Relaxed structures from a DFT study of Mn on Ga's site at the threading screw (c-type) dislocation in GaN (P63mc)

They can include metastable forms and reference structures, such as a clean host or a free molecule. Learned potentials proposed many of the starting structures, and made any amorphous part.

The defect in the dipole's cell (Ga335MnN336, charge -2, net moment 4.1 μB), relaxed in r2SCAN:
672
Lattice="17.5781 -19.2567 2.5678 20.6375 19.2567 -2.5087 0 0 10.3674" pbc="T T T"
N 15.382 13.302 -1.399
N 16.967 10.536 -1.342
N 23.313 10.563 -1.302
N 24.897 13.328 -1.29
N 20.141 10.551 -1.244
N 18.551 13.31 -1.193
N 21.724 13.323 -1.161
N 20.121 16.082 -0.952
N 23.295 16.092 -0.991
Ga 13.75 8.704 -0.92
Ga 26.52 8.729 -0.883
Ga 15.346 11.458 -0.805
Ga 15.343 5.952 -0.659
Ga 24.92 5.986 -0.674
Ga 16.94 8.706 -0.685
Ga 23.329 8.727 -0.665
Ga 24.926 11.476 -0.73
Ga 20.135 8.717 -0.597
Ga 18.537 11.46 -0.621
Ga 21.731 11.47 -0.597
Ga 16.937 14.209 -0.581
Ga 18.54 5.965 -0.508
Ga 21.732 5.978 -0.51
Ga 20.128 14.213 -0.463
Ga 23.322 14.222 -0.509
N 4.247 3.242 -0.252
Ga 16.952 3.214 -0.325
Ga 20.142 3.225 -0.276
Ga 23.324 3.242 -0.343
Ga 18.517 16.957 -0.247
Ga 21.704 16.965 -0.227
Ga 12.198 0.463 0.025
Ga 15.383 0.467 -0.005
Ga 18.567 0.471 0.007
Ga 21.739 0.483 0.014
Ga 24.885 0.515 -0.013
N 32.824 3.225 0.036
N 7.491 3.232 0.053
N 9.262 0.385 0.233
Ga 2.631 2.288 0.231
Ga 23.386 -2.261 0.38
Ga 5.826 2.288 0.351
Ga 34.457 2.259 0.385
N 28.256 -3.166 0.471
Ga 13.826 -2.284 0.485
N 9.05 5.955 0.498
N 31.229 5.962 0.489
Ga 26.569 -2.235 0.604
Ga 31.248 2.222 0.625
N 29.568 3.211 0.663
N 10.619 8.707 0.691
N 29.656 8.728 0.743
Ga 24.984 -5.012 0.779
N 8.948 -3.148 0.778
N 10.735 3.219 0.801
N 7.431 -5.927 0.922
Ga 12.244 -5.025 0.912
Ga 10.634 -2.244 0.94
Ga 9.049 2.386 0.864
Ga 7.394 5.033 0.868
Ga 32.87 5.01 0.868
N 28.062 5.966 0.94
N 12.222 5.948 0.968
N 13.793 8.699 1.036
Ga 10.651 -7.774 1.146
Ga 26.571 -7.776 1.075
N 31.383 -3.164 1.132
Ga 8.986 7.783 1.146
N 26.485 8.731 1.073
N 15.393 11.44 1.148
Ga 28.156 -4.989 1.175
N 24.901 11.495 1.226
N 5.814 -3.166 1.317
N 26.488 3.175 1.34
Ga 29.71 5.01 1.327
N 15.371 5.922 1.298
N 24.9 5.956 1.281
N 16.964 8.688 1.269
N 23.313 8.721 1.289
N 18.557 11.46 1.332
Ga 29.741 -7.782 1.439
Ga 9.064 -4.987 1.366
N 13.802 3.138 1.439
Ga 10.582 5.027 1.386
N 18.551 5.934 1.447
N 21.728 5.948 1.444
N 20.139 8.705 1.356
N 21.727 11.479 1.357
N 16.984 14.215 1.372
N 23.312 14.251 1.446
Ga 7.478 -7.773 1.502
N 34.53 -3.177 1.506
Ga 29.738 -2.191 1.514
Ga 12.163 7.79 1.533
N 20.142 14.235 1.491
N 16.972 3.166 1.632
N 23.328 3.184 1.614
Ga 28.114 7.797 1.553
Ga 13.756 10.54 1.641
Ga 31.329 -5.024 1.673
N 7.164 -0.373 1.665
N 28.235 0.357 1.706
N 20.151 3.18 1.68
Ga 26.524 10.562 1.72
N 18.554 16.993 1.706
N 21.718 17.001 1.727
Ga 5.877 -5.032 1.786
N 4.166 -0.391 1.806
N 32.898 -0.383 1.846
Ga 28.134 2.298 1.835
Ga 26.53 5.051 1.818
Ga 15.346 7.784 1.837
Ga 15.369 13.26 1.833
Ga 7.398 -2.255 1.891
N 1.028 -0.41 1.852
N 36.076 -0.413 1.912
N 24.97 0.415 1.949
Ga 13.75 5.028 1.867
Ga 24.931 7.808 1.851
Ga 16.95 10.528 1.889
Ga 23.335 10.558 1.928
Ga 24.93 13.317 1.938
N 29.52 -0.291 2.047
N 12.25 0.285 1.981
N 15.413 0.394 1.951
N 18.587 0.418 1.963
N 21.771 0.426 1.971
Ga 18.544 7.791 1.997
Ga 21.739 7.804 2.002
Ga 20.141 10.545 1.987
Ga 18.546 13.284 2.036
Ga 32.91 -2.293 2.131
Ga 12.23 2.218 2.055
Ga 16.948 5.042 2.098
Ga 23.338 5.058 2.085
Ga 21.735 13.302 2.068
Ga 4.25 -2.28 2.188
N 2.619 2.352 2.187
Ga 20.144 5.051 2.163
Ga 23.323 16.057 2.236
N 15.401 -16.029 2.308
N 18.612 -16.022 2.251
N 17.017 -2.338 2.281
N 20.208 -2.326 2.262
N 23.411 -2.322 2.339
Ga 8.807 0.346 2.308
Ga 15.38 2.288 2.319
Ga 24.943 2.314 2.28
N 34.444 2.343 2.347
N 5.802 2.381 2.3
Ga 20.129 16.043 2.277
N 13.838 -2.364 2.437
Ga 18.563 2.3 2.398
Ga 21.752 2.309 2.396
N 17.001 -13.29 2.507
N 20.211 -13.284 2.511
N 18.613 -5.072 2.487
N 21.811 -5.062 2.533
N 18.608 -10.549 2.609
N 17.011 -7.814 2.634
N 20.212 -7.807 2.618
N 15.419 -5.083 2.587
N 26.646 -2.344 2.581
Ga 2.602 0.462 2.588
Ga 5.719 0.475 2.584
N 31.225 2.409 2.637
N 13.792 -13.29 2.666
N 23.424 -13.287 2.689
N 15.403 -10.553 2.69
N 21.815 -10.544 2.684
N 25.01 -5.05 2.735
Ga 17.004 -0.453 2.702
Ga 20.183 -0.444 2.703
Ga 23.373 -0.43 2.727
Ga 26.581 -0.427 2.737
Ga 34.484 0.439 2.677
Ga 31.367 0.521 2.651
Ga 37.655 0.452 2.664
Ga 17.013 -16.975 2.801
N 13.812 -7.818 2.8
N 23.413 -7.799 2.753
Ga 13.845 -0.462 2.757
N 8.959 2.27 2.819
N 7.422 5.063 2.822
N 32.846 5.069 2.825
N 12.2 -10.541 2.919
N 25.015 -10.547 2.913
N 12.233 -5.093 2.864
N 10.68 -2.424 2.9
N 26.602 -7.797 3.031
Ga 18.617 -3.201 2.98
Ga 21.805 -3.188 3.013
Ga 4.2 3.213 2.974
Ga 15.414 -14.233 3.131
Ga 18.606 -14.223 3.061
Ga 21.793 -14.219 3.146
N 10.61 -7.774 3.104
N 28.201 -5.066 3.133
Ga 15.444 -3.212 3.07
Ga 10.718 -0.536 3.109
N 9.031 7.772 3.104
Ga 17.015 -11.475 3.241
Ga 20.202 -11.466 3.241
Ga 17.028 -5.963 3.207
Ga 20.21 -5.951 3.183
Ga 25.006 -3.163 3.183
Ga 32.857 3.179 3.238
Ga 15.43 -8.723 3.347
Ga 18.614 -8.714 3.259
Ga 21.798 -8.705 3.322
Ga 23.394 -5.939 3.308
N 9.011 -4.995 3.327
Ga 7.376 3.181 3.266
N 10.627 4.977 3.348
N 29.634 5.021 3.289
Ga 13.827 -11.476 3.396
Ga 23.385 -11.465 3.4
N 29.786 -7.798 3.396
Ga 13.853 -5.977 3.388
Ga 12.303 -3.242 3.368
Ga 24.976 -8.707 3.535
N 7.434 -7.757 3.46
N 29.929 -2.494 3.458
N 12.205 7.756 3.491
N 28.069 7.79 3.509
Ga 12.239 -8.711 3.577
Ga 26.561 -5.947 3.6
N 31.419 -5.09 3.622
N 13.791 10.531 3.598
Ga 10.649 -11.477 3.69
Ga 10.656 -5.938 3.731
N 5.846 -4.982 3.745
Ga 28.196 -3.233 3.696
Ga 8.979 5.929 3.722
Ga 31.287 5.933 3.715
N 26.489 10.561 3.675
N 7.43 -2.174 3.849
N 27.958 2.255 3.791
N 13.796 4.988 3.825
N 26.46 5.042 3.772
N 15.377 7.766 3.793
N 24.896 7.802 3.805
N 16.967 10.535 3.843
N 15.38 13.3 3.786
Ga 9.064 -8.701 3.907
Ga 28.151 -8.709 3.864
Ga 29.655 3.181 3.888
N 18.553 7.78 3.95
Ga 10.573 8.705 3.919
N 20.143 10.549 3.94
N 23.315 10.561 3.882
N 24.898 13.326 3.894
Ga 29.751 -5.963 4.024
Ga 9.081 -3.168 3.983
N 12.244 2.177 4
Ga 10.568 3.142 3.996
N 23.304 5.04 4.038
N 21.726 7.794 3.955
Ga 29.703 8.711 3.97
N 18.555 13.303 3.99
N 21.726 13.321 4.022
Ga 7.479 -5.934 4.15
N 33.002 -2.29 4.074
N 4.257 -2.234 4.144
Ga 29.729 -0.71 4.115
N 16.966 5.013 4.052
N 20.139 5.028 4.117
N 24.87 2.283 4.231
Ga 12.154 5.935 4.196
Ga 28.113 5.959 4.166
N 20.124 16.081 4.232
N 23.296 16.091 4.193
N 15.384 2.247 4.272
N 21.725 2.276 4.349
Ga 13.749 8.703 4.264
Ga 26.524 8.722 4.3
Ga 31.393 -3.299 4.383
N 18.558 2.265 4.352
Ga 15.345 11.458 4.379
Ga 5.897 -3.177 4.542
N 2.648 0.502 4.541
N 5.851 0.535 4.516
Ga 15.343 5.952 4.525
Ga 24.924 5.983 4.51
Ga 16.94 8.705 4.499
Ga 23.331 8.725 4.519
Ga 24.928 11.473 4.454
N 31.32 0.342 4.58
N 34.51 0.488 4.621
N 37.68 0.492 4.616
Ga 26.51 3.25 4.567
Ga 20.136 8.716 4.587
Ga 18.538 11.456 4.563
Ga 21.733 11.469 4.587
Ga 16.94 14.2 4.605
Ga 34.529 -3.237 4.736
N 13.777 -0.511 4.713
N 16.976 -0.492 4.657
N 20.154 -0.483 4.657
N 23.306 -0.479 4.679
N 26.384 -0.487 4.691
Ga 13.743 3.2 4.661
Ga 18.54 5.964 4.676
Ga 21.733 5.977 4.674
Ga 20.129 14.212 4.721
Ga 23.323 14.22 4.674
N 17.006 -16.916 4.759
Ga 23.325 3.242 4.841
N 18.6 -3.228 4.935
Ga 7.506 -0.405 4.903
Ga 27.998 0.504 4.907
N 4.246 3.242 4.932
Ga 16.952 3.214 4.859
Ga 20.143 3.225 4.908
Ga 18.517 16.957 4.932
N 18.604 -14.175 5.016
N 15.394 -3.235 5.026
N 21.804 -3.222 4.97
Ga 4.259 -0.449 5.039
Ga 21.705 16.965 4.957
N 15.405 -14.183 5.087
N 21.801 -14.165 5.099
N 20.213 -5.964 5.137
N 25.014 -3.216 5.144
Ga 1.058 -0.46 5.08
Ga 32.913 -0.526 5.063
Ga 36.086 -0.471 5.142
N 10.465 -0.408 5.09
N 17.006 -11.444 5.195
N 20.209 -11.437 5.194
N 18.611 -8.705 5.212
N 17.007 -5.97 5.161
Ga 12.198 0.463 5.209
Ga 15.383 0.467 5.179
Ga 18.566 0.471 5.191
Ga 21.735 0.483 5.198
Ga 24.876 0.514 5.171
N 7.491 3.233 5.237
N 32.782 3.194 5.207
N 15.405 -8.708 5.301
N 21.816 -8.703 5.277
N 13.797 -5.967 5.345
N 23.42 -5.961 5.265
N 12.168 -3.209 5.331
N 13.804 -11.448 5.352
N 23.411 -11.446 5.355
N 9.263 0.385 5.417
Ga 2.63 2.289 5.415
Ga 15.408 -16.067 5.537
Ga 18.597 -16.052 5.479
N 12.199 -8.707 5.533
N 25.017 -8.713 5.492
Ga 17.007 -2.285 5.51
Ga 20.195 -2.278 5.49
Ga 5.826 2.288 5.534
N 10.607 -11.47 5.648
N 26.621 -5.955 5.56
Ga 23.384 -2.262 5.563
Ga 34.439 2.253 5.571
Ga 17.008 -13.307 5.736
Ga 20.192 -13.296 5.74
N 10.592 -5.939 5.69
Ga 18.611 -5.035 5.716
N 28.243 -3.172 5.651
Ga 13.825 -2.285 5.669
N 9.05 5.956 5.682
N 31.223 5.956 5.673
Ga 18.606 -10.547 5.839
N 28.199 -8.724 5.822
Ga 20.205 -7.787 5.848
Ga 15.426 -5.041 5.818
Ga 21.8 -5.027 5.762
Ga 26.566 -2.233 5.79
N 29.587 3.18 5.84
Ga 13.827 -13.312 5.892
Ga 23.377 -13.3 5.915
Ga 15.421 -10.553 5.92
Ga 21.793 -10.541 5.913
N 9.021 -8.704 5.864
Ga 17.018 -7.794 5.864
Ga 31.243 2.168 5.897
N 10.62 8.71 5.875
N 29.656 8.725 5.927
Ga 13.832 -7.796 6.031
Ga 23.392 -7.782 5.982
N 29.792 -5.951 5.982
Ga 24.983 -5.012 5.962
N 8.948 -3.149 5.962
Ga 9.049 2.387 6.048
N 10.735 3.219 5.985
Ga 32.859 4.995 6.049
Ga 12.236 -10.554 6.145
Ga 24.979 -10.549 6.141
N 7.431 -5.929 6.106
Ga 12.243 -5.026 6.096
Ga 10.634 -2.245 6.124
Ga 7.394 5.034 6.052
N 28.065 5.955 6.118
N 12.222 5.949 6.152
N 13.793 8.702 6.219
Ga 10.65 -7.776 6.33
Ga 26.57 -7.776 6.26
N 31.377 -3.163 6.315
Ga 8.986 7.784 6.33
N 26.486 8.728 6.255
N 15.391 11.445 6.332
Ga 28.154 -4.987 6.362
N 24.901 11.494 6.409
Ga 9.064 -4.988 6.55
N 5.815 -3.167 6.501
N 26.487 3.178 6.523
Ga 29.712 4.991 6.515
N 15.371 5.923 6.482
N 24.9 5.957 6.464
N 16.964 8.69 6.453
N 20.138 8.706 6.54
N 23.313 8.721 6.473
N 18.555 11.463 6.517
N 21.727 11.479 6.54
Ga 29.74 -7.781 6.623
N 13.802 3.138 6.622
Ga 10.582 5.027 6.57
N 18.55 5.935 6.631
N 21.728 5.949 6.628
N 16.98 14.223 6.559
N 23.311 14.251 6.629
Ga 7.479 -7.775 6.686
N 34.539 -3.196 6.691
Ga 29.74 -2.163 6.701
Ga 12.163 7.791 6.717
Ga 28.115 7.79 6.734
N 20.141 14.235 6.674
N 7.164 -0.374 6.848
N 16.972 3.167 6.816
N 23.327 3.185 6.797
Ga 13.756 10.543 6.825
Ga 31.327 -5.021 6.856
N 28.18 0.35 6.883
N 20.151 3.18 6.864
Ga 26.524 10.56 6.903
N 18.554 16.994 6.887
N 21.717 17.001 6.911
Ga 5.878 -5.034 6.97
N 1.034 -0.41 7.035
N 4.168 -0.391 6.989
N 32.97 -0.436 6.995
Ga 28.123 2.285 7.03
Ga 26.53 5.052 7.004
Ga 15.345 7.786 7.021
Ga 24.931 7.808 7.035
Ga 15.366 13.267 7.016
Ga 7.398 -2.255 7.074
N 36.094 -0.411 7.098
N 15.412 0.394 7.135
N 18.585 0.418 7.146
N 24.96 0.416 7.133
Ga 13.75 5.029 7.051
Ga 16.949 10.531 7.073
Ga 23.334 10.558 7.112
Ga 24.93 13.316 7.122
N 29.484 -0.254 7.186
N 12.25 0.285 7.165
N 21.767 0.426 7.155
Ga 12.23 2.219 7.239
Ga 18.543 7.792 7.18
Ga 21.738 7.804 7.186
Ga 20.14 10.547 7.171
Ga 18.542 13.288 7.22
Ga 32.92 -2.297 7.318
Ga 16.948 5.043 7.281
Ga 20.144 5.052 7.347
Ga 23.338 5.059 7.269
Ga 21.734 13.302 7.251
N 18.608 -16.023 7.435
Ga 4.251 -2.28 7.372
N 20.207 -2.326 7.446
N 2.619 2.353 7.371
Ga 23.323 16.057 7.42
N 15.39 -16.032 7.495
N 17.016 -2.338 7.465
N 23.41 -2.322 7.523
Ga 8.808 0.346 7.491
Ga 15.38 2.289 7.502
Ga 24.94 2.315 7.463
N 34.429 2.348 7.533
N 5.803 2.38 7.484
Ga 20.127 16.043 7.459
N 13.838 -2.364 7.62
Ga 18.563 2.301 7.582
Ga 21.751 2.31 7.579
N 16.998 -13.292 7.691
N 20.21 -13.284 7.695
N 18.613 -5.072 7.67
N 21.811 -5.063 7.717
N 13.783 -13.3 7.849
N 18.607 -10.55 7.793
N 17.01 -7.816 7.817
N 20.212 -7.807 7.801
N 15.419 -5.083 7.771
N 26.643 -2.339 7.77
Ga 2.605 0.462 7.772
Ga 5.72 0.474 7.767
Ga 37.662 0.452 7.848
Mn 31.456 0.644 7.814
N 23.424 -13.286 7.873
N 15.4 -10.557 7.874
N 21.814 -10.544 7.867
N 23.413 -7.798 7.937
N 25.01 -5.049 7.918
Ga 13.845 -0.462 7.941
Ga 17.004 -0.453 7.886
Ga 20.181 -0.444 7.887
Ga 23.368 -0.43 7.911
Ga 26.571 -0.424 7.924
Ga 34.48 0.429 7.851
Ga 17.008 -16.976 7.986
N 13.811 -7.82 7.984
N 12.232 -5.094 8.048
N 8.959 2.27 8.003
N 31.156 2.547 7.961
N 7.422 5.063 8.006
N 32.854 5.1 8.003
N 12.197 -10.544 8.102
N 25.016 -10.545 8.097
N 10.68 -2.424 8.084
Ga 18.604 -14.223 8.245
N 26.604 -7.79 8.216
Ga 18.616 -3.202 8.163
Ga 21.805 -3.188 8.197
Ga 4.2 3.213 8.158
Ga 15.41 -14.235 8.316
Ga 21.792 -14.219 8.329
N 10.61 -7.776 8.288
N 28.207 -5.046 8.322
Ga 15.444 -3.213 8.254
Ga 10.718 -0.536 8.293
N 9.032 7.772 8.288
Ga 17.013 -11.476 8.425
Ga 20.201 -11.466 8.424
Ga 18.614 -8.715 8.443
Ga 17.028 -5.964 8.39
Ga 20.21 -5.951 8.366
Ga 25.007 -3.163 8.366
Ga 7.376 3.181 8.45
Ga 32.853 3.217 8.445
Ga 15.429 -8.726 8.53
Ga 21.799 -8.705 8.506
Ga 23.395 -5.938 8.492
N 9.011 -4.995 8.511
N 10.627 4.977 8.531
N 29.61 5.067 8.473
Ga 13.823 -11.482 8.579
Ga 23.385 -11.464 8.584
N 7.434 -7.758 8.643
N 29.787 -7.792 8.58
Ga 13.853 -5.978 8.572
Ga 12.302 -3.242 8.551
Ga 24.978 -8.704 8.718
N 29.941 -2.442 8.65
N 12.205 7.757 8.675
N 28.061 7.806 8.691
Ga 12.238 -8.713 8.76
Ga 26.566 -5.938 8.783
N 31.417 -5.076 8.806
N 13.792 10.532 8.781
Ga 10.647 -11.482 8.876
Ga 10.655 -5.939 8.914
N 5.846 -4.983 8.928
Ga 28.213 -3.204 8.878
Ga 8.98 5.93 8.906
Ga 31.281 5.942 8.895
N 26.486 10.567 8.858
Ga 28.152 -8.706 9.048
N 7.43 -2.174 9.033
N 27.95 2.265 8.98
N 13.796 4.988 9.009
N 26.455 5.048 8.959
N 15.377 7.766 8.977
N 24.893 7.805 8.989
Ga 9.063 -8.703 9.091
Ga 29.629 3.228 9.079
N 18.553 7.781 9.133
N 21.724 7.795 9.139
Ga 10.573 8.705 9.102
Ga 29.752 -5.955 9.207
Ga 9.081 -3.168 9.166
Ga 29.78 -0.609 9.211
N 12.245 2.177 9.184
Ga 10.568 3.142 9.179
N 16.966 5.013 9.236
N 23.302 5.04 9.222
Ga 29.701 8.716 9.153
Ga 7.479 -5.935 9.333
N 32.994 -2.262 9.273
N 4.257 -2.234 9.327
N 20.138 5.028 9.3
N 24.867 2.283 9.414
Ga 12.154 5.936 9.379
Ga 28.101 5.979 9.351
N 15.384 2.247 9.456
N 18.558 2.265 9.536
N 21.724 2.276 9.533
Ga 31.389 -3.28 9.564
Ga 5.897 -3.178 9.725
N 2.649 0.502 9.725
N 5.851 0.535 9.7
Ga 26.505 3.252 9.75
N 16.977 -0.491 9.841
N 20.157 -0.482 9.841
N 34.509 0.487 9.812
N 37.681 0.492 9.802
Ga 13.743 3.2 9.845
N 17.004 -16.915 9.943
Ga 34.523 -3.223 9.918
N 13.777 -0.511 9.897
N 23.313 -0.478 9.864
N 26.403 -0.482 9.887
N 31.32 0.474 9.859
N 18.601 -3.227 10.118
Ga 7.506 -0.406 10.087
Ga 28.026 0.499 10.092
N 18.605 -14.174 10.199
N 15.395 -3.235 10.21
N 21.806 -3.221 10.154
Ga 32.887 -0.482 10.237
Ga 4.259 -0.449 10.223
N 15.405 -14.18 10.271
N 21.802 -14.165 10.283
N 17.008 -5.968 10.344
N 20.214 -5.963 10.321
N 25.017 -3.216 10.327
Ga 1.058 -0.461 10.264
Ga 36.086 -0.473 10.321
N 10.465 -0.408 10.274
N 17.007 -11.443 10.379
N 20.21 -11.437 10.378
N 18.612 -8.704 10.396
N 23.421 -5.961 10.449
N 13.808 -11.438 10.534
N 23.412 -11.446 10.538
N 15.407 -8.705 10.484
N 21.817 -8.702 10.46
N 13.797 -5.965 10.528
N 12.168 -3.208 10.514
Ga 15.402 -16.066 10.717
Ga 18.597 -16.051 10.663
N 12.2 -8.703 10.717
N 25.018 -8.713 10.675
N 26.623 -5.952 10.742
Ga 17.008 -2.284 10.693
Ga 20.196 -2.278 10.673
N 10.607 -11.459 10.832
Ga 17.009 -13.306 10.919
Ga 20.193 -13.296 10.924
N 10.592 -5.937 10.874
Ga 18.612 -5.035 10.9
Ga 21.8 -5.026 10.945
Ga 18.607 -10.546 11.022
N 9.02 -8.699 11.047
N 28.2 -8.723 11.005
Ga 17.02 -7.792 11.048
Ga 20.206 -7.787 11.031
Ga 15.427 -5.04 11.001
Ga 13.832 -13.299 11.075
Ga 23.377 -13.3 11.099
Ga 15.424 -10.548 11.103
Ga 21.794 -10.541 11.096
Ga 13.833 -7.794 11.214
Ga 23.392 -7.782 11.166
N 29.795 -5.95 11.164
Ga 12.237 -10.549 11.329
Ga 24.98 -10.548 11.325
